Relaxed structures: amorphous B0.7Ge0.3O1.65 on 4H-SiC

The learned potential PET-MAD made the insulator by melting and quenching. DFT then relaxed each cell, the stacks only partly.

A periodic stack with two interfaces, and hydrogen caps where the channel is cut (B30C120Ge13H24O83Si120), relaxed in r2SCAN:
390
Lattice="9.2284 5.328 0 -9.2284 5.328 0 0 0 47.8977" pbc="T T T"
Si 1.539 2.674 0.005
Si -9.194 5.318 0.022
Si 3.069 5.32 0.025
Si 4.616 7.954 0.02
Si -1.497 2.685 0.068
Si -0.015 5.349 0.128
Si 1.574 7.986 0.066
C -3.085 7.084 0.517
C -1.534 9.75 0.541
C -3.049 1.785 0.645
C 0.02 1.767 0.632
C -4.648 4.434 0.551
C 4.633 4.445 0.602
C -6.15 7.101 0.611
C -1.548 4.448 0.684
C 1.529 4.44 0.652
C 0.026 7.12 0.703
C 3.088 7.079 0.654
C 1.538 9.749 0.68
Si -3.072 1.776 2.52
Si 0.007 1.774 2.52
Si -4.623 4.441 2.485
Si -1.545 4.441 2.541
Si 1.538 4.439 2.53
Si 4.619 4.441 2.499
Si -6.151 7.101 2.501
Si -3.081 7.098 2.475
Si 0.006 7.111 2.549
Si 3.078 7.096 2.53
Si -1.538 9.762 2.486
Si 1.539 9.764 2.534
C -1.538 0.888 3.142
C 1.538 0.888 3.142
C -6.152 3.552 3.142
C -3.076 3.552 3.142
C 0 3.552 3.142
C 3.076 3.552 3.142
C 6.152 3.552 3.142
C -4.614 6.216 3.142
C -1.538 6.216 3.142
C 1.538 6.216 3.142
C 4.614 6.216 3.142
C 0 8.88 3.142
Si -1.538 0.888 5.036
Si 1.538 0.888 5.036
Si -6.152 3.552 5.036
Si -3.076 3.552 5.036
Si 0 3.552 5.036
Si 3.076 3.552 5.036
Si 6.152 3.552 5.036
Si -4.614 6.216 5.036
Si -1.538 6.216 5.036
Si 1.538 6.216 5.036
Si 4.614 6.216 5.036
Si 0 8.88 5.036
C -3.076 1.776 5.666
C 0 1.776 5.666
C 3.076 1.776 5.666
C -7.69 4.44 5.666
C -4.614 4.44 5.666
C -1.538 4.44 5.666
C 1.538 4.44 5.666
C 4.614 4.44 5.666
C 7.69 4.44 5.666
C -3.076 7.104 5.666
C 0 7.104 5.666
C 3.076 7.104 5.666
Si -3.076 1.776 7.554
Si 0 1.776 7.554
Si 3.076 1.776 7.554
Si -7.69 4.44 7.554
Si -4.614 4.44 7.554
Si -1.538 4.44 7.554
Si 1.538 4.44 7.554
Si 4.614 4.44 7.554
Si 7.69 4.44 7.554
Si -3.076 7.104 7.554
Si 0 7.104 7.554
Si 3.076 7.104 7.554
C 0 0 8.178
C -4.614 2.664 8.178
C -1.538 2.664 8.178
C 1.538 2.664 8.178
C 4.614 2.664 8.178
C -6.152 5.328 8.178
C -3.076 5.328 8.178
C 0 5.328 8.178
C 3.076 5.328 8.178
C 6.152 5.328 8.178
C -1.538 7.992 8.178
C 1.538 7.992 8.178
Si 0 0 10.071
Si -4.614 2.664 10.071
Si -1.538 2.664 10.071
Si 1.538 2.664 10.071
Si 4.614 2.664 10.071
Si -6.152 5.328 10.071
Si -3.076 5.328 10.071
Si 0 5.328 10.071
Si 3.076 5.328 10.071
Si 6.152 5.328 10.071
Si -1.538 7.992 10.071
Si 1.538 7.992 10.071
C -3.076 1.776 10.702
C 0 1.776 10.702
C 3.076 1.776 10.702
C -7.69 4.44 10.702
C -4.614 4.44 10.702
C -1.538 4.44 10.702
C 1.538 4.44 10.702
C 4.614 4.44 10.702
C 7.69 4.44 10.702
C -3.076 7.104 10.702
C 0 7.104 10.702
C 3.076 7.104 10.702
H -3.076 1.776 11.772
H 0 1.776 11.772
H 3.076 1.776 11.772
H -7.69 4.44 11.772
H -4.614 4.44 11.772
H -1.538 4.44 11.772
H 1.538 4.44 11.772
H 4.614 4.44 11.772
H 7.69 4.44 11.772
H -3.076 7.104 11.772
H 0 7.104 11.772
H 3.076 7.104 11.772
H -3.076 1.776 15.632
H 0 1.776 15.632
H 3.076 1.776 15.632
H -7.69 4.44 15.632
H -4.614 4.44 15.632
H -1.538 4.44 15.632
H 1.538 4.44 15.632
H 4.614 4.44 15.632
H 7.69 4.44 15.632
H -3.076 7.104 15.632
H 0 7.104 15.632
H 3.076 7.104 15.632
C -3.076 1.776 16.702
C 0 1.776 16.702
C 3.076 1.776 16.702
C -7.69 4.44 16.702
C -4.614 4.44 16.702
C -1.538 4.44 16.702
C 1.538 4.44 16.702
C 4.614 4.44 16.702
C 7.69 4.44 16.702
C -3.076 7.104 16.702
C 0 7.104 16.702
C 3.076 7.104 16.702
Si 0 0 17.333
Si -4.614 2.664 17.333
Si -1.538 2.664 17.333
Si 1.538 2.664 17.333
Si 4.614 2.664 17.333
Si -6.152 5.328 17.333
Si -3.076 5.328 17.333
Si 0 5.328 17.333
Si 3.076 5.328 17.333
Si 6.152 5.328 17.333
Si -1.538 7.992 17.333
Si 1.538 7.992 17.333
C 0 0 19.227
C -4.614 2.664 19.227
C -1.538 2.664 19.227
C 1.538 2.664 19.227
C 4.614 2.664 19.227
C -6.152 5.328 19.227
C -3.076 5.328 19.227
C 0 5.328 19.227
C 3.076 5.328 19.227
C 6.152 5.328 19.227
C -1.538 7.992 19.227
C 1.538 7.992 19.227
Si -3.076 1.776 19.85
Si 0 1.776 19.85
Si 3.076 1.776 19.85
Si -7.69 4.44 19.85
Si -4.614 4.44 19.85
Si -1.538 4.44 19.85
Si 1.538 4.44 19.85
Si 4.614 4.44 19.85
Si 7.69 4.44 19.85
Si -3.076 7.104 19.85
Si 0 7.104 19.85
Si 3.076 7.104 19.85
C -3.076 1.776 21.738
C 0 1.776 21.738
C 3.076 1.776 21.738
C -7.69 4.44 21.738
C -4.614 4.44 21.738
C -1.538 4.44 21.738
C 1.538 4.44 21.738
C 4.614 4.44 21.738
C 7.69 4.44 21.738
C -3.076 7.104 21.738
C 0 7.104 21.738
C 3.076 7.104 21.738
Si -1.538 0.888 22.369
Si 1.538 0.888 22.369
Si -6.152 3.552 22.369
Si -3.076 3.552 22.369
Si 0 3.552 22.369
Si 3.076 3.552 22.369
Si 6.152 3.552 22.369
Si -4.614 6.216 22.369
Si -1.538 6.216 22.369
Si 1.538 6.216 22.369
Si 4.614 6.216 22.369
Si 0 8.88 22.369
C -1.538 0.888 24.262
C 1.538 0.888 24.262
C -6.152 3.552 24.262
C -3.076 3.552 24.262
C 0 3.552 24.262
C 3.076 3.552 24.262
C 6.152 3.552 24.262
C -4.614 6.216 24.262
C -1.538 6.216 24.262
C 1.538 6.216 24.262
C 4.614 6.216 24.262
C 0 8.88 24.262
Si -3.076 1.776 24.865
Si -0.005 1.782 24.909
Si 3.071 1.781 24.927
Si -7.681 4.444 24.901
Si -4.618 4.433 24.866
Si -1.541 4.434 24.91
Si 1.55 4.447 24.9
Si 4.614 4.442 24.89
Si -3.079 7.099 24.865
Si -0.003 7.101 24.91
Si 3.064 7.105 24.869
Si -1.532 9.765 24.874
C -4.624 4.42 26.735
C -3.094 7.08 26.721
C 3.027 7.124 26.726
C 6.129 7.106 26.714
C -1.516 9.757 26.736
C -0.017 1.796 26.807
C -1.548 4.427 26.837
C -7.67 4.463 26.808
C 1.575 4.473 26.789
C 4.625 4.452 26.773
C -0.023 7.098 26.842
C 3.064 1.799 26.897
Si -3.111 5.314 27.347
Si 6.19 5.342 27.339
Si 4.577 7.961 27.307
Si -0.001 0.011 27.386
Si 4.654 2.689 27.394
Si -6.111 5.321 27.427
Si 0.016 5.302 27.419
Si 3.123 5.391 27.417
Si -1.591 7.99 27.364
Si 1.516 8.015 27.416
Si -1.604 2.623 27.457
Si 1.494 2.723 27.458
O 6.317 5.385 28.934
O 4.473 7.801 28.941
O 0.018 0.051 28.992
O -3.369 5.266 29.001
O 3.364 5.641 29.046
O -4.293 8.043 29.018
O -1.851 8.001 28.989
O 1.485 8.071 29.035
O -1.781 2.533 29.084
O 1.312 2.979 29.088
O 0.121 5.097 29.053
O -5.802 5.232 29.09
B -4.568 5.094 29.623
B 4.228 6.577 29.608
B -3.066 8.151 29.636
B 0.668 4.016 29.726
Ge 6.728 6.635 30.253
B 1.213 8.326 30.341
B -0.326 10.299 30.252
O 4.972 6.41 30.732
O 0.385 9.283 30.83
O -4.366 4.739 30.994
O 7.947 5.581 30.98
O -2.993 8.327 30.966
O 0.579 4.028 31.086
O 1.828 7.522 31.271
O -2.261 2.504 31.663
Ge -2.646 4.113 31.863
B 0.015 4.957 31.91
O -1.356 5.252 31.896
B -3.521 8.399 32.19
B -4.862 4.82 32.347
O -4.602 7.633 32.599
O -6.084 5.116 32.774
O 0.765 5.599 32.844
Ge 1.236 7.277 32.897
O 6.369 3.821 33.123
O -3.802 4.511 33.154
O -0.098 8.236 33.439
B -4.927 7.593 33.944
O 2.554 7.433 34.005
B -6.183 5.569 34.11
O -6.013 6.892 34.367
B -2.919 8.666 34.41
B -0.602 9.009 34.423
O -4.095 8.142 34.882
O -0.019 10.162 34.856
O -1.764 8.621 35.108
O -6.332 4.749 35.161
Ge 2.759 8.37 35.457
B 8.734 5.253 36.089
O 4.287 7.79 36.087
O 7.594 6.007 36.162
O 3 5.884 36.502
B 4.229 6.48 36.487
O 1.457 8.248 36.596
O 5.34 5.816 36.874
B 6.67 5.951 37.168
O 0.125 10.171 37.229
O 2.779 3.689 37.322
B 2.327 4.969 37.262
B 0.831 9.026 37.522
O 1.242 5.389 37.949
O -0.9 6.25 38.2
O -3.12 8.033 38.229
B 2.661 2.835 38.404
O 7.032 5.929 38.485
B 0.106 5.44 38.672
O 3.833 2.275 38.813
B 4.932 3.092 38.81
O 0.77 8.589 38.811
O 1.483 2.56 39.027
Ge -2.007 7.12 39.202
O 4.781 4.296 39.464
Ge 5.805 5.68 39.723
B -0.103 9.118 39.741
O -0.095 4.753 39.844
O 4.71 7.026 39.801
O -1.219 8.406 40.117
O -3.05 6.125 40.157
O -4.077 3.967 40.253
O 0.171 10.329 40.288
Ge 0.658 3.265 40.385
B -4.566 2.752 40.683
O -0.732 2.311 40.785
B -3.329 4.957 40.809
O 6.674 5.589 41.237
Ge -0.853 0.659 41.315
O 1.657 3.312 41.812
O 4.062 7.966 41.904
O -0.279 6.601 42.04
O -2.857 4.791 42.085
O 2.61 5.43 42.19
B 2.359 4.156 42.629
B -0.687 7.767 42.727
Ge -1.676 5.819 42.832
O 0.044 8.897 42.771
O -0.232 0.582 42.947
Ge 3.48 6.722 42.976
O -1.944 7.532 43.306
B 0.354 10.082 43.384
O 2.81 3.624 43.819
O 4.69 5.875 43.922
O -1.136 4.782 44.123
O 2.65 7.668 44.172
O -2.926 2.656 44.261
O -7.874 4.818 44.315
O 0.432 7.007 44.692
B 1.636 7.549 45.047
Ge -2.133 3.882 45.223
Ge 5.488 6.741 45.199
Ge 2.999 3.611 45.522
B -7.785 5.186 45.622
B -0.375 6.743 45.778
O 4.419 2.788 46.186
O -3.015 5.066 46.2
O -6.554 5.348 46.236
O 6.214 5.503 46.215
O -1.339 2.797 46.345
O 1.625 2.787 46.257
O 3.031 5.229 46.262
O -8.976 5.326 46.299
O -1.244 7.683 46.26
O 4.621 7.805 46.299
O 1.723 8.023 46.339
O -0.121 5.546 46.404
Si 4.594 2.674 47.836
Si -3.077 5.271 47.839
Si -6.22 5.329 47.86
Si 6.168 5.359 47.86
Si -1.497 7.942 47.878

A periodic stack with two interfaces, and hydrogen caps where the channel is cut (B30C120Ge13H24O83Si120), relaxed in r2SCAN:
390
Lattice="9.2284 5.328 0 -9.2284 5.328 0 0 0 45.5228" pbc="T T T"
Si 4.609 2.724 -0.004
Si 3.122 5.311 0.015
Si -3.05 5.355 0.012
Si 1.526 7.976 0.039
Si 4.569 7.996 0.001
Si 0.013 5.336 0.071
C -0.023 1.816 0.567
C -7.674 4.442 0.6
C -4.591 4.443 0.636
C 1.55 4.443 0.643
C 7.699 4.466 0.563
C -6.155 7.095 0.591
C -3.078 7.122 0.61
C 3.061 7.092 0.648
C 6.142 7.106 0.553
C -1.531 4.446 0.651
C -0.011 7.11 0.687
C 4.62 4.437 0.75
Si -3.076 1.777 2.473
Si -0.009 1.791 2.478
Si 3.077 1.777 2.488
Si -7.685 4.443 2.495
Si -4.61 4.444 2.508
Si -1.538 4.439 2.518
Si 1.544 4.443 2.514
Si 7.689 4.449 2.478
Si -3.078 7.112 2.5
Si -0.003 7.108 2.535
Si 3.074 7.101 2.516
Si 4.616 4.444 2.552
C -1.538 0.888 3.142
C 1.538 0.888 3.142
C -6.152 3.552 3.142
C -3.076 3.552 3.142
C 0 3.552 3.142
C 3.076 3.552 3.142
C 6.152 3.552 3.142
C -4.614 6.216 3.142
C -1.538 6.216 3.142
C 1.538 6.216 3.142
C 4.614 6.216 3.142
C 0 8.88 3.142
Si -1.538 0.888 5.036
Si 1.538 0.888 5.036
Si -6.152 3.552 5.036
Si -3.076 3.552 5.036
Si 0 3.552 5.036
Si 3.076 3.552 5.036
Si 6.152 3.552 5.036
Si -4.614 6.216 5.036
Si -1.538 6.216 5.036
Si 1.538 6.216 5.036
Si 4.614 6.216 5.036
Si 0 8.88 5.036
C -3.076 1.776 5.666
C 0 1.776 5.666
C 3.076 1.776 5.666
C -7.69 4.44 5.666
C -4.614 4.44 5.666
C -1.538 4.44 5.666
C 1.538 4.44 5.666
C 4.614 4.44 5.666
C 7.69 4.44 5.666
C -3.076 7.104 5.666
C 0 7.104 5.666
C 3.076 7.104 5.666
Si -3.076 1.776 7.554
Si 0 1.776 7.554
Si 3.076 1.776 7.554
Si -7.69 4.44 7.554
Si -4.614 4.44 7.554
Si -1.538 4.44 7.554
Si 1.538 4.44 7.554
Si 4.614 4.44 7.554
Si 7.69 4.44 7.554
Si -3.076 7.104 7.554
Si 0 7.104 7.554
Si 3.076 7.104 7.554
C 0 0 8.178
C -4.614 2.664 8.178
C -1.538 2.664 8.178
C 1.538 2.664 8.178
C 4.614 2.664 8.178
C -6.152 5.328 8.178
C -3.076 5.328 8.178
C 0 5.328 8.178
C 3.076 5.328 8.178
C 6.152 5.328 8.178
C -1.538 7.992 8.178
C 1.538 7.992 8.178
Si 0 0 10.071
Si -4.614 2.664 10.071
Si -1.538 2.664 10.071
Si 1.538 2.664 10.071
Si 4.614 2.664 10.071
Si -6.152 5.328 10.071
Si -3.076 5.328 10.071
Si 0 5.328 10.071
Si 3.076 5.328 10.071
Si 6.152 5.328 10.071
Si -1.538 7.992 10.071
Si 1.538 7.992 10.071
C -3.076 1.776 10.702
C 0 1.776 10.702
C 3.076 1.776 10.702
C -7.69 4.44 10.702
C -4.614 4.44 10.702
C -1.538 4.44 10.702
C 1.538 4.44 10.702
C 4.614 4.44 10.702
C 7.69 4.44 10.702
C -3.076 7.104 10.702
C 0 7.104 10.702
C 3.076 7.104 10.702
H -3.076 1.776 11.772
H 0 1.776 11.772
H 3.076 1.776 11.772
H -7.69 4.44 11.772
H -4.614 4.44 11.772
H -1.538 4.44 11.772
H 1.538 4.44 11.772
H 4.614 4.44 11.772
H 7.69 4.44 11.772
H -3.076 7.104 11.772
H 0 7.104 11.772
H 3.076 7.104 11.772
H -3.076 1.776 15.632
H 0 1.776 15.632
H 3.076 1.776 15.632
H -7.69 4.44 15.632
H -4.614 4.44 15.632
H -1.538 4.44 15.632
H 1.538 4.44 15.632
H 4.614 4.44 15.632
H 7.69 4.44 15.632
H -3.076 7.104 15.632
H 0 7.104 15.632
H 3.076 7.104 15.632
C -3.076 1.776 16.702
C 0 1.776 16.702
C 3.076 1.776 16.702
C -7.69 4.44 16.702
C -4.614 4.44 16.702
C -1.538 4.44 16.702
C 1.538 4.44 16.702
C 4.614 4.44 16.702
C 7.69 4.44 16.702
C -3.076 7.104 16.702
C 0 7.104 16.702
C 3.076 7.104 16.702
Si 0 0 17.333
Si -4.614 2.664 17.333
Si -1.538 2.664 17.333
Si 1.538 2.664 17.333
Si 4.614 2.664 17.333
Si -6.152 5.328 17.333
Si -3.076 5.328 17.333
Si 0 5.328 17.333
Si 3.076 5.328 17.333
Si 6.152 5.328 17.333
Si -1.538 7.992 17.333
Si 1.538 7.992 17.333
C 0 0 19.227
C -4.614 2.664 19.227
C -1.538 2.664 19.227
C 1.538 2.664 19.227
C 4.614 2.664 19.227
C -6.152 5.328 19.227
C -3.076 5.328 19.227
C 0 5.328 19.227
C 3.076 5.328 19.227
C 6.152 5.328 19.227
C -1.538 7.992 19.227
C 1.538 7.992 19.227
Si -3.076 1.776 19.85
Si 0 1.776 19.85
Si 3.076 1.776 19.85
Si -7.69 4.44 19.85
Si -4.614 4.44 19.85
Si -1.538 4.44 19.85
Si 1.538 4.44 19.85
Si 4.614 4.44 19.85
Si 7.69 4.44 19.85
Si -3.076 7.104 19.85
Si 0 7.104 19.85
Si 3.076 7.104 19.85
C -3.076 1.776 21.738
C 0 1.776 21.738
C 3.076 1.776 21.738
C -7.69 4.44 21.738
C -4.614 4.44 21.738
C -1.538 4.44 21.738
C 1.538 4.44 21.738
C 4.614 4.44 21.738
C 7.69 4.44 21.738
C -3.076 7.104 21.738
C 0 7.104 21.738
C 3.076 7.104 21.738
Si -1.538 0.888 22.369
Si 1.538 0.888 22.369
Si -6.152 3.552 22.369
Si -3.076 3.552 22.369
Si 0 3.552 22.369
Si 3.076 3.552 22.369
Si 6.152 3.552 22.369
Si -4.614 6.216 22.369
Si -1.538 6.216 22.369
Si 1.538 6.216 22.369
Si 4.614 6.216 22.369
Si 0 8.88 22.369
C -1.538 0.888 24.262
C 1.538 0.888 24.262
C -6.152 3.552 24.262
C -3.076 3.552 24.262
C 0 3.552 24.262
C 3.076 3.552 24.262
C 6.152 3.552 24.262
C -4.614 6.216 24.262
C -1.538 6.216 24.262
C 1.538 6.216 24.262
C 4.614 6.216 24.262
C 0 8.88 24.262
Si -3.075 1.775 24.87
Si 0.004 1.776 24.919
Si 3.079 1.781 24.898
Si -4.615 4.436 24.861
Si -1.549 4.442 24.902
Si 1.53 4.444 24.91
Si 4.614 4.444 24.897
Si -3.075 7.101 24.905
Si 0.006 7.107 24.882
Si 3.078 7.108 24.866
Si -1.537 9.764 24.928
Si 1.538 9.758 24.924
C -4.628 4.414 26.703
C 0.018 7.101 26.73
C 3.095 7.098 26.707
C 6.163 7.088 26.715
C 0.017 1.77 26.827
C -1.579 4.434 26.796
C 1.509 4.446 26.81
C 4.608 4.441 26.781
C -6.14 7.107 26.78
C -3.076 7.09 26.792
C 1.546 9.731 26.85
C -1.535 9.744 26.857
Si 4.62 7.976 27.321
Si -1.55 2.657 27.389
Si 1.567 2.676 27.439
Si 4.633 2.681 27.416
Si -6.124 5.319 27.357
Si -3.153 5.311 27.413
Si 6.14 5.338 27.411
Si -0.059 5.353 27.393
Si 3.073 5.353 27.371
Si -1.508 7.938 27.426
Si 1.575 7.91 27.435
Si 0.017 10.644 27.482
O -4.514 2.629 28.962
O -1.698 2.608 29.017
O 1.696 2.729 29.049
O 4.758 2.779 29.016
O -5.904 5.328 28.973
O -3.478 5.276 29.038
O -0.297 5.521 29.002
O 3.023 5.521 28.981
O 6.078 5.519 29.041
O 1.678 7.539 29.037
O -1.374 7.683 29.038
O 0.087 10.6 29.094
Ge -3.123 1.823 29.707
B -4.716 5.134 29.666
B 2.166 6.372 29.684
B -0.858 6.58 29.708
B 2.087 2.404 30.323
B 4.549 2.841 30.367
Ge 0.213 0.373 30.773
O 3.291 2.744 30.873
O 1.784 5.983 30.87
O -4.867 4.895 30.969
O -0.968 6.493 31.037
O 1.277 1.676 31.127
O -1.389 0.858 31.21
O -3.603 8.225 31.197
O -3.287 2.101 31.411
O 0.666 9.659 31.7
B -2.15 1.617 32.046
O 2.904 8.163 32.186
B -4.912 5.341 32.261
B 1.648 5.782 32.283
B -0.586 6.941 32.279
O 1.173 4.443 32.603
Ge -3.237 7.454 32.73
O -3.745 5.807 32.79
O 0.639 6.753 32.81
Ge 1.953 9.433 32.863
O -6.06 5.363 33.005
O 2.954 5.966 32.956
B 3.476 7.204 32.974
O -1.535 7.564 33.059
O -1.938 1.831 33.37
O 5.719 5.025 33.809
O 4.513 7.606 33.791
B 1.182 4.04 33.889
O 0.874 2.746 34.227
O -3.976 8.081 34.18
Ge 5.886 6.695 34.307
O 1.143 9.176 34.391
B 5.607 3.967 34.647
O 1.472 4.883 34.942
B 1.006 8.018 35.117
B 2.335 5.856 35.307
O 2.072 7.195 35.297
B 1.12 2.254 35.475
O 2.206 1.433 35.625
O -0.172 7.792 35.787
O 3.53 5.472 35.889
O 5.91 4.138 35.981
O 6.038 6.908 36.036
O 0.34 2.628 36.537
B -6.747 5.884 36.617
B -0.681 6.803 36.576
O -2.053 6.806 36.759
Ge 4.601 6.388 36.903
O -5.459 5.836 37.138
O -7.754 5.115 37.175
O 0.024 5.833 37.228
Ge -2.794 8.327 37.153
O 3.867 7.871 37.54
B -0.124 2.644 37.807
O -1.692 9.208 38.201
O 4.811 5.412 38.327
O -4.079 7.867 38.269
B -0.306 5.152 38.379
O -0.394 1.492 38.534
O -0.377 3.806 38.478
B -4.824 3.197 38.576
Ge -8.371 5.643 38.734
Ge -5.485 5.883 38.898
O -3.557 3.01 39.094
O -5.662 4.104 39.248
O -6.997 6.554 39.41
O -0.508 5.902 39.515
B -3.608 7.477 39.509
B -2.108 9.27 39.505
B 4.242 5.58 39.57
O 0.605 9.612 39.789
O 3.347 4.656 40.015
O -4.219 6.361 40.012
B -3.53 2.136 40.146
O 7.016 5.15 40.075
O -2.619 8.145 40.149
Ge 1.94 8.43 40.161
O 4.561 6.683 40.339
B -0.651 5.8 40.864
O -2.438 1.954 40.96
B 7.319 6.014 41.061
B 3.368 4.146 41.309
O -1.322 4.801 41.505
O -0.01 6.85 41.538
O 2.28 3.396 41.668
O 2.465 9.083 41.747
O -3.927 4.028 41.859
O 0.813 1.618 42.041
O 4.482 4.382 42.018
O 8.119 5.613 42.062
B 1.616 2.611 42.544
B 0 0.727 42.678
Ge -2.395 4.181 42.729
Ge -5.415 3.94 42.804
Ge 0.004 7.039 43.255
B 4.568 4.394 43.431
O -1.675 2.912 43.77
O -5.955 5.265 43.847
O 0.281 0.163 43.892
O 1.606 2.822 43.892
O 4.592 2.997 43.942
O 5.797 5.114 43.899
O -2.935 5.377 43.911
O 1.418 7.842 43.922
O -1.369 7.924 43.881
O 4.384 8.025 43.911
O 3.367 5.143 43.965
O 0.005 5.425 43.954
Si -1.579 2.726 45.427
Si 0.034 0.042 45.481
Si 1.553 2.696 45.486
Si -6.11 5.327 45.478
Si 6.09 5.308 45.467
Si -1.535 8.009 45.514
